Relaxed point defects in SrCaU2O8 (R-3m)

Each is one defect in a periodic cell, named by the atoms that it adds and removes. Nearby atoms may have rearranged, and its site needn't be the most stable one. Unless it was free, the lattice is the bulk crystal's, which may come from another functional.

Ta in place of one Sr atom (Ca7O56Sr6TaU14, charge +3), loosely relaxed in r2SCAN:
84
Lattice="-9.7438 3.3754 0 -1.9488 10.1261 0 -1.9488 -1.1251 -12.0576" pbc="T T T"
Ta -3.895 9.011 -11.775
O -3.655 -0.158 -11.086
O -9.998 3.237 -11.091
O -3.892 7.044 -11.087
O -5.846 3.374 -10.913
O -7.796 6.732 -10.925
O -11.711 6.761 -10.924
O -9.729 10.137 -10.924
O -3.895 9.005 -9.697
O -3.886 2.14 -9.488
O -7.896 2.295 -9.488
O -9.767 5.537 -9.491
O -5.762 5.693 -9.488
O -7.713 9.022 -9.488
O -11.756 9.068 -9.488
U -5.846 3.376 -8.969
U -11.696 6.73 -8.977
U -7.777 6.763 -8.978
U -9.763 10.139 -8.978
U -9.746 3.386 -8.946
U -3.893 6.75 -8.948
U -5.855 10.12 -8.95
O -9.747 7.873 -8.55
O -5.897 1.135 -8.492
O -7.763 4.536 -8.491
O -3.885 4.453 -8.498
O -1.947 1.015 -8.433
O -5.752 7.936 -8.431
O -11.79 11.311 -8.433
O -9.701 3.405 -6.984
O -5.842 3.378 -7.028
O -1.935 3.355 -7.042
O -3.898 6.692 -6.994
O -7.784 6.785 -7.041
O -9.781 10.119 -7.041
O -5.895 10.156 -6.993
Ca -1.949 1.115 -6.011
Ca -7.784 4.512 -6.025
Ca -3.895 4.489 -6
Ca -9.748 7.885 -6.013
Ca -5.848 7.876 -5.989
Ca -11.705 11.255 -6.011
Ca -7.8 11.254 -6.003
O -7.754 2.229 -5.057
O -9.746 5.682 -5.062
O -3.937 8.974 -5.061
O -3.9 2.273 -5.031
O -5.825 5.617 -5.032
O -11.706 8.978 -5.034
O -7.806 9.001 -5.036
O -1.961 1.128 -3.631
O -7.788 4.515 -3.637
O -5.897 7.84 -3.553
O -9.753 7.936 -3.557
O -11.689 11.235 -3.632
O -7.742 11.232 -3.557
O -3.898 4.5 -3.493
U -3.897 2.235 -3.075
U -7.836 2.284 -3.089
U -9.751 5.577 -3.094
U -5.862 5.631 -3.075
U -1.936 5.633 -3.076
U -7.799 9.003 -3.078
U -3.851 9.019 -3.089
O -9.744 3.374 -2.97
O -5.944 3.342 -2.539
O -1.868 3.309 -2.539
O -7.903 6.689 -2.529
O -3.883 6.851 -2.54
O -5.746 10.069 -2.533
O -9.745 10.245 -2.531
O -3.923 2.244 -1.115
O -1.932 5.608 -1.115
O -5.843 5.651 -1.114
O -7.797 9.003 -1.12
O -9.755 5.084 -0.969
O -3.434 9.259 -0.982
O -10.208 12.652 -0.973
Sr -1.933 3.311 -0.017
Sr -5.906 3.391 -0.019
Sr -7.841 6.707 -0.015
Sr -3.856 6.794 -0.018
Sr -5.788 10.112 -0.015
Sr -9.762 10.186 -0.016

Ta in place of one Sr atom (Ca7O56Sr6TaU14, charge +1, atomic moments summing to 2 μB), loosely relaxed in r2SCAN:
84
Lattice="-9.7438 3.3754 0 -1.9488 10.1261 0 -1.9488 -1.1251 -12.0576" pbc="T T T"
Ta -3.915 8.986 -11.733
O -3.623 -0.167 -11.15
O -10.063 3.209 -11.157
O -3.881 7.067 -11.156
O -5.855 3.376 -10.932
O -7.794 6.732 -10.936
O -11.718 6.751 -10.943
O -9.732 10.134 -10.937
O -3.938 8.967 -9.672
O -3.908 2.16 -9.504
O -7.875 2.285 -9.496
O -9.765 5.58 -9.488
O -5.759 5.684 -9.506
O -11.736 9.033 -9.495
O -7.723 9.025 -9.494
U -5.847 3.371 -8.966
U -11.705 6.732 -8.976
U -7.779 6.752 -8.964
U -9.764 10.139 -8.969
U -9.756 3.379 -8.92
U -3.897 6.754 -8.926
U -5.855 10.107 -8.924
O -5.922 1.144 -8.462
O -3.884 4.425 -8.472
O -7.724 4.561 -8.467
O -9.741 7.881 -8.517
O -1.977 1.034 -8.425
O -5.79 7.91 -8.39
O -11.781 11.268 -8.417
O -5.846 3.375 -7.005
O -1.933 3.352 -7.024
O -7.799 6.776 -7.006
O -9.782 10.113 -7.015
O -9.708 3.399 -6.916
O -3.906 6.689 -6.936
O -5.901 10.146 -6.933
Ca -1.952 1.101 -6.018
Ca -7.799 4.501 -6.033
Ca -3.9 4.493 -6.014
Ca -9.752 7.882 -6.022
Ca -5.852 7.871 -5.994
Ca -7.797 11.246 -6.014
Ca -11.718 11.257 -6.017
O -7.748 2.217 -5.043
O -3.909 2.279 -5.024
O -5.839 5.611 -5.023
O -9.754 5.688 -5.044
O -11.7 8.964 -5.026
O -7.82 8.993 -5.02
O -3.946 8.969 -5.048
O -1.982 1.131 -3.623
O -7.787 4.516 -3.626
O -5.9 7.838 -3.551
O -11.694 11.216 -3.623
O -3.906 4.502 -3.503
O -9.758 7.923 -3.542
O -7.744 11.225 -3.549
U -3.906 2.236 -3.071
U -7.839 2.276 -3.086
U -9.758 5.574 -3.086
U -5.869 5.628 -3.069
U -1.942 5.625 -3.071
U -7.804 8.996 -3.064
U -3.86 9.014 -3.083
O -9.752 3.367 -3.001
O -5.932 3.343 -2.543
O -1.899 3.322 -2.544
O -7.887 6.7 -2.529
O -3.895 6.833 -2.541
O -5.764 10.066 -2.529
O -9.745 10.218 -2.532
O -3.933 2.242 -1.108
O -5.846 5.646 -1.105
O -1.938 5.606 -1.108
O -7.798 8.997 -1.104
O -9.767 5.129 -1.038
O -3.462 9.242 -1.013
O -10.178 12.625 -1.033
Sr -1.941 3.307 -0.01
Sr -5.927 3.39 -0.006
Sr -7.847 6.694 0.001
Sr -3.854 6.798 -0.009
Sr -5.784 10.109 -0.002
Sr -9.766 10.184 -0.005

Ta in place of one Sr atom (Ca7O56Sr6TaU14, charge +2, atomic moments summing to 1 μB), loosely relaxed in r2SCAN:
84
Lattice="-9.7438 3.3754 0 -1.9488 10.1261 0 -1.9488 -1.1251 -12.0576" pbc="T T T"
Ta -3.894 8.991 -11.741
O -3.615 -0.165 -11.13
O -10.05 3.223 -11.146
O -3.889 7.084 -11.145
O -5.845 3.381 -10.923
O -7.795 6.74 -10.931
O -11.716 6.764 -10.934
O -9.728 10.141 -10.929
O -3.91 8.996 -9.666
O -3.891 2.13 -9.508
O -7.879 2.292 -9.493
O -9.77 5.573 -9.485
O -5.773 5.689 -9.492
O -7.694 9.04 -9.502
O -11.746 9.06 -9.493
U -5.849 3.383 -8.97
U -11.694 6.737 -8.982
U -7.778 6.757 -8.977
U -9.758 10.149 -8.975
U -9.751 3.384 -8.932
U -3.885 6.751 -8.933
U -5.857 10.124 -8.945
O -5.895 1.14 -8.477
O -3.884 4.423 -8.488
O -7.739 4.557 -8.482
O -9.735 7.895 -8.544
O -1.978 1.026 -8.426
O -5.771 7.945 -8.414
O -11.769 11.296 -8.411
O -5.846 3.382 -7.022
O -1.921 3.359 -7.041
O -3.894 6.692 -6.955
O -7.789 6.788 -7.033
O -9.772 10.123 -7.03
O -5.895 10.157 -6.976
O -9.701 3.412 -6.945
Ca -5.849 1.131 -6.008
Ca -1.943 1.117 -6.011
Ca -7.791 4.512 -6.03
Ca -3.895 4.496 -6.009
Ca -9.743 7.893 -6.019
Ca -5.841 7.874 -5.99
Ca -11.708 11.264 -6.012
O -7.748 2.23 -5.054
O -9.746 5.697 -5.051
O -3.94 8.984 -5.057
O -3.902 2.28 -5.037
O -5.836 5.623 -5.032
O -11.694 8.971 -5.034
O -7.806 9.001 -5.033
O -1.974 1.137 -3.627
O -7.782 4.521 -3.631
O -5.884 7.853 -3.556
O -11.691 11.227 -3.631
O -7.743 11.236 -3.563
O -3.905 4.51 -3.513
O -9.749 7.937 -3.543
U -3.902 2.244 -3.077
U -7.834 2.285 -3.09
U -9.751 5.586 -3.089
U -5.861 5.638 -3.073
U -1.937 5.635 -3.076
U -7.795 9.007 -3.071
U -3.856 9.023 -3.087
O -9.747 3.374 -2.999
O -1.896 3.332 -2.554
O -5.931 3.349 -2.545
O -7.874 6.71 -2.539
O -3.885 6.841 -2.544
O -5.764 10.081 -2.537
O -9.741 10.239 -2.534
O -3.928 2.252 -1.111
O -1.933 5.612 -1.111
O -5.839 5.656 -1.108
O -7.795 9.008 -1.108
O -9.761 5.14 -1.038
O -3.462 9.256 -1.018
O -10.184 12.644 -1.018
Sr -1.934 3.312 -0.028
Sr -5.919 3.4 -0.018
Sr -7.844 6.703 -0.013
Sr -3.849 6.807 -0.019
Sr -5.779 10.121 -0.019
Sr -9.767 10.196 -0.016

Ta in place of one Sr atom (Ca7O56Sr6TaU14, charge +3), loosely relaxed in HSE06:
84
Lattice="-9.7438 3.3754 0 -1.9488 10.1261 0 -1.9488 -1.1251 -12.0576" pbc="T T T"
Ta -3.894 9.01 -11.765
O -3.65 -0.164 -11.092
O -10.006 3.237 -11.099
O -3.888 7.049 -11.092
O -5.847 3.373 -10.88
O -7.799 6.726 -10.895
O -11.715 6.766 -10.895
O -9.722 10.139 -10.894
O -3.895 9.005 -9.72
O -3.881 2.107 -9.486
O -7.928 2.307 -9.487
O -9.776 5.513 -9.487
O -5.737 5.713 -9.486
O -7.688 9.027 -9.483
O -11.772 9.086 -9.484
U -9.75 3.386 -8.956
U -5.847 3.376 -8.97
U -11.7 6.726 -8.983
U -7.771 6.761 -8.983
U -3.888 6.751 -8.958
U -9.765 10.143 -8.983
U -5.855 10.116 -8.956
O -9.745 7.872 -8.578
O -5.917 1.142 -8.508
O -3.881 4.433 -8.516
O -7.749 4.549 -8.506
O -1.945 0.984 -8.43
O -5.725 7.951 -8.429
O -11.816 11.325 -8.43
O -1.93 3.344 -7.078
O -5.842 3.38 -7.057
O -7.775 6.794 -7.076
O -9.794 10.115 -7.077
O -9.69 3.41 -7.006
O -3.895 6.676 -7.017
O -5.908 10.166 -7.013
Ca -1.938 1.097 -6.003
Ca -7.801 4.504 -6.02
Ca -3.896 4.495 -5.999
Ca -9.749 7.88 -6.002
Ca -5.833 7.885 -5.981
Ca -11.716 11.273 -6.004
Ca -7.799 11.253 -5.996
O -7.742 2.221 -5.028
O -3.891 2.281 -4.999
O -5.831 5.611 -4.999
O -9.749 5.696 -5.034
O -11.71 8.981 -5.002
O -7.808 9 -5.006
O -3.944 8.969 -5.03
O -1.952 1.122 -3.624
O -7.8 4.512 -3.63
O -11.688 11.246 -3.625
O -3.898 4.502 -3.467
O -5.92 7.823 -3.54
O -9.758 7.964 -3.54
O -7.715 11.221 -3.542
U -3.893 2.231 -3.073
U -7.84 2.289 -3.08
U -9.755 5.57 -3.083
U -5.871 5.633 -3.073
U -1.932 5.639 -3.073
U -7.799 9.004 -3.075
U -3.842 9.019 -3.074
O -9.743 3.374 -2.981
O -5.966 3.334 -2.544
O -1.85 3.296 -2.541
O -7.932 6.674 -2.527
O -3.88 6.874 -2.542
O -5.718 10.054 -2.533
O -9.745 10.276 -2.529
O -7.796 9.004 -1.15
O -3.927 2.241 -1.147
O -1.927 5.605 -1.146
O -5.843 5.656 -1.146
O -9.759 5.084 -0.976
O -3.434 9.254 -0.988
O -10.204 12.653 -0.982
Sr -1.924 3.286 -0.023
Sr -5.934 3.396 -0.025
Sr -7.858 6.686 -0.02
Sr -3.838 6.815 -0.024
Sr -5.76 10.107 -0.02
Sr -9.773 10.214 -0.02

Ta in place of one Sr atom (Ca7O56Sr6TaU14, charge +2, atomic moments summing to 1 μB), loosely relaxed in HSE06:
84
Lattice="-9.7438 3.3754 0 -1.9488 10.1261 0 -1.9488 -1.1251 -12.0576" pbc="T T T"
Ta -3.901 8.994 -11.71
O -10.08 3.209 -11.184
O -3.603 -0.158 -11.143
O -3.865 7.086 -11.147
O -5.854 3.386 -10.882
O -7.779 6.736 -10.892
O -11.722 6.756 -10.909
O -9.724 10.137 -10.895
O -3.938 8.974 -9.682
O -3.905 2.104 -9.516
O -7.873 2.271 -9.46
O -9.78 5.596 -9.464
O -5.668 5.749 -9.514
O -11.794 9.066 -9.511
O -7.652 9.051 -9.507
U -5.841 3.363 -8.964
U -11.696 6.736 -8.989
U -7.768 6.778 -8.974
U -9.763 10.155 -8.972
U -9.756 3.389 -8.92
U -3.88 6.746 -8.94
U -5.851 10.125 -8.931
O -9.731 7.933 -8.574
O -5.888 1.127 -8.468
O -3.878 4.418 -8.49
O -7.69 4.593 -8.528
O -2.008 1.008 -8.423
O -5.743 7.946 -8.386
O -11.838 11.256 -8.419
O -5.848 3.373 -7.051
O -11.646 6.734 -7.083
O -7.8 6.802 -7.068
O -9.787 10.137 -7.062
O -3.908 6.668 -6.99
O -5.903 10.159 -6.979
O -9.696 3.41 -6.924
Ca -1.93 1.094 -6
Ca -7.812 4.499 -6.018
Ca -3.899 4.499 -5.995
Ca -9.75 7.903 -5.998
Ca -5.839 7.884 -5.975
Ca -11.72 11.287 -6.001
Ca -7.786 11.25 -5.987
O -7.727 2.219 -5.016
O -3.899 2.293 -5.011
O -5.84 5.62 -5.009
O -9.75 5.72 -5.021
O -11.704 8.971 -5.015
O -7.813 8.999 -5.006
O -3.953 8.967 -5.025
O -1.975 1.136 -3.626
O -7.789 4.523 -3.628
O -11.689 11.225 -3.63
O -3.91 4.515 -3.493
O -5.912 7.834 -3.542
O -9.757 7.964 -3.529
O -7.709 11.224 -3.541
U -3.897 2.242 -3.079
U -7.839 2.289 -3.081
U -9.759 5.58 -3.086
U -5.872 5.636 -3.077
U -1.938 5.64 -3.083
U -7.795 9.005 -3.069
U -3.848 9.023 -3.077
O -9.752 3.371 -3.012
O -1.895 3.329 -2.56
O -5.941 3.348 -2.546
O -7.899 6.701 -2.532
O -3.885 6.856 -2.547
O -5.736 10.062 -2.53
O -9.735 10.255 -2.535
O -3.929 2.247 -1.137
O -9.776 5.161 -1.079
O -1.929 5.615 -1.142
O -5.843 5.657 -1.135
O -7.789 9.007 -1.132
O -10.169 12.624 -1.059
O -3.47 9.238 -1.039
Sr -1.935 3.305 -0.042
Sr -5.931 3.398 -0.029
Sr -7.849 6.696 -0.025
Sr -3.834 6.816 -0.041
Sr -5.758 10.12 -0.031
Sr -9.766 10.202 -0.033

Ta in place of one Sr atom (Ca7O56Sr6TaU14, charge +1, atomic moments summing to 2 μB), relaxed in HSE06:
84
Lattice="-9.7438 3.3754 0 -1.9488 10.1261 0 -1.9488 -1.1251 -12.0576" pbc="T T T"
Ta -3.914 8.974 -11.679
O -3.581 -0.183 -11.188
O -10.101 3.209 -11.2
O -3.88 7.078 -11.172
O -5.868 3.367 -10.891
O -11.72 6.75 -10.907
O -7.77 6.725 -10.908
O -9.742 10.133 -10.895
O -3.91 8.935 -9.667
O -3.913 2.193 -9.482
O -7.921 2.289 -9.478
O -9.749 5.6 -9.485
O -5.665 5.705 -9.541
O -7.741 8.987 -9.475
O -11.816 9.062 -9.524
U -5.838 3.362 -8.963
U -11.705 6.726 -8.974
U -7.788 6.767 -8.978
U -9.779 10.145 -8.965
U -9.759 3.389 -8.914
U -3.897 6.725 -8.915
U -5.861 10.112 -8.9
O -5.944 1.143 -8.484
O -7.687 4.591 -8.504
O -9.794 7.914 -8.539
O -1.949 1.035 -8.435
O -3.882 4.455 -8.432
O -5.748 7.864 -8.385
O -11.833 11.232 -8.389
O -1.928 3.341 -7.058
O -7.829 6.8 -7.06
O -5.848 3.363 -7.04
O -9.788 10.121 -7.047
O -9.693 3.396 -6.909
O -3.909 6.678 -6.949
O -5.894 10.143 -6.902
Ca -1.95 1.077 -6.006
Ca -7.81 4.495 -6.02
Ca -3.905 4.5 -5.992
Ca -9.766 7.888 -6.005
Ca -5.845 7.889 -5.982
Ca -7.776 11.233 -5.994
Ca -11.725 11.272 -5.998
O -7.723 2.207 -5.009
O -3.91 2.298 -4.993
O -5.844 5.613 -5.007
O -9.752 5.71 -5.015
O -11.705 8.955 -5.01
O -7.835 8.983 -4.992
O -3.946 8.953 -5.008
O -1.984 1.131 -3.623
O -7.782 4.519 -3.627
O -11.685 11.203 -3.622
O -3.914 4.515 -3.491
O -5.914 7.828 -3.544
O -9.77 7.941 -3.519
O -7.712 11.211 -3.534
U -3.9 2.236 -3.065
U -7.835 2.275 -3.079
U -9.762 5.574 -3.084
U -5.877 5.63 -3.074
U -1.942 5.626 -3.075
U -7.801 8.992 -3.058
U -3.851 9.013 -3.068
O -9.751 3.36 -3.012
O -1.918 3.326 -2.553
O -5.929 3.343 -2.548
O -7.89 6.705 -2.533
O -3.891 6.839 -2.545
O -5.746 10.054 -2.519
O -9.731 10.224 -2.533
O -3.934 2.238 -1.12
O -9.771 5.195 -1.111
O -5.849 5.646 -1.129
O -1.934 5.605 -1.13
O -7.792 8.999 -1.117
O -3.49 9.208 -1.061
O -10.13 12.593 -1.087
Sr -1.938 3.305 -0.026
Sr -5.939 3.39 -0.024
Sr -7.848 6.696 -0.018
Sr -3.841 6.798 -0.037
Sr -5.772 10.108 -0.016
Sr -9.774 10.189 -0.029
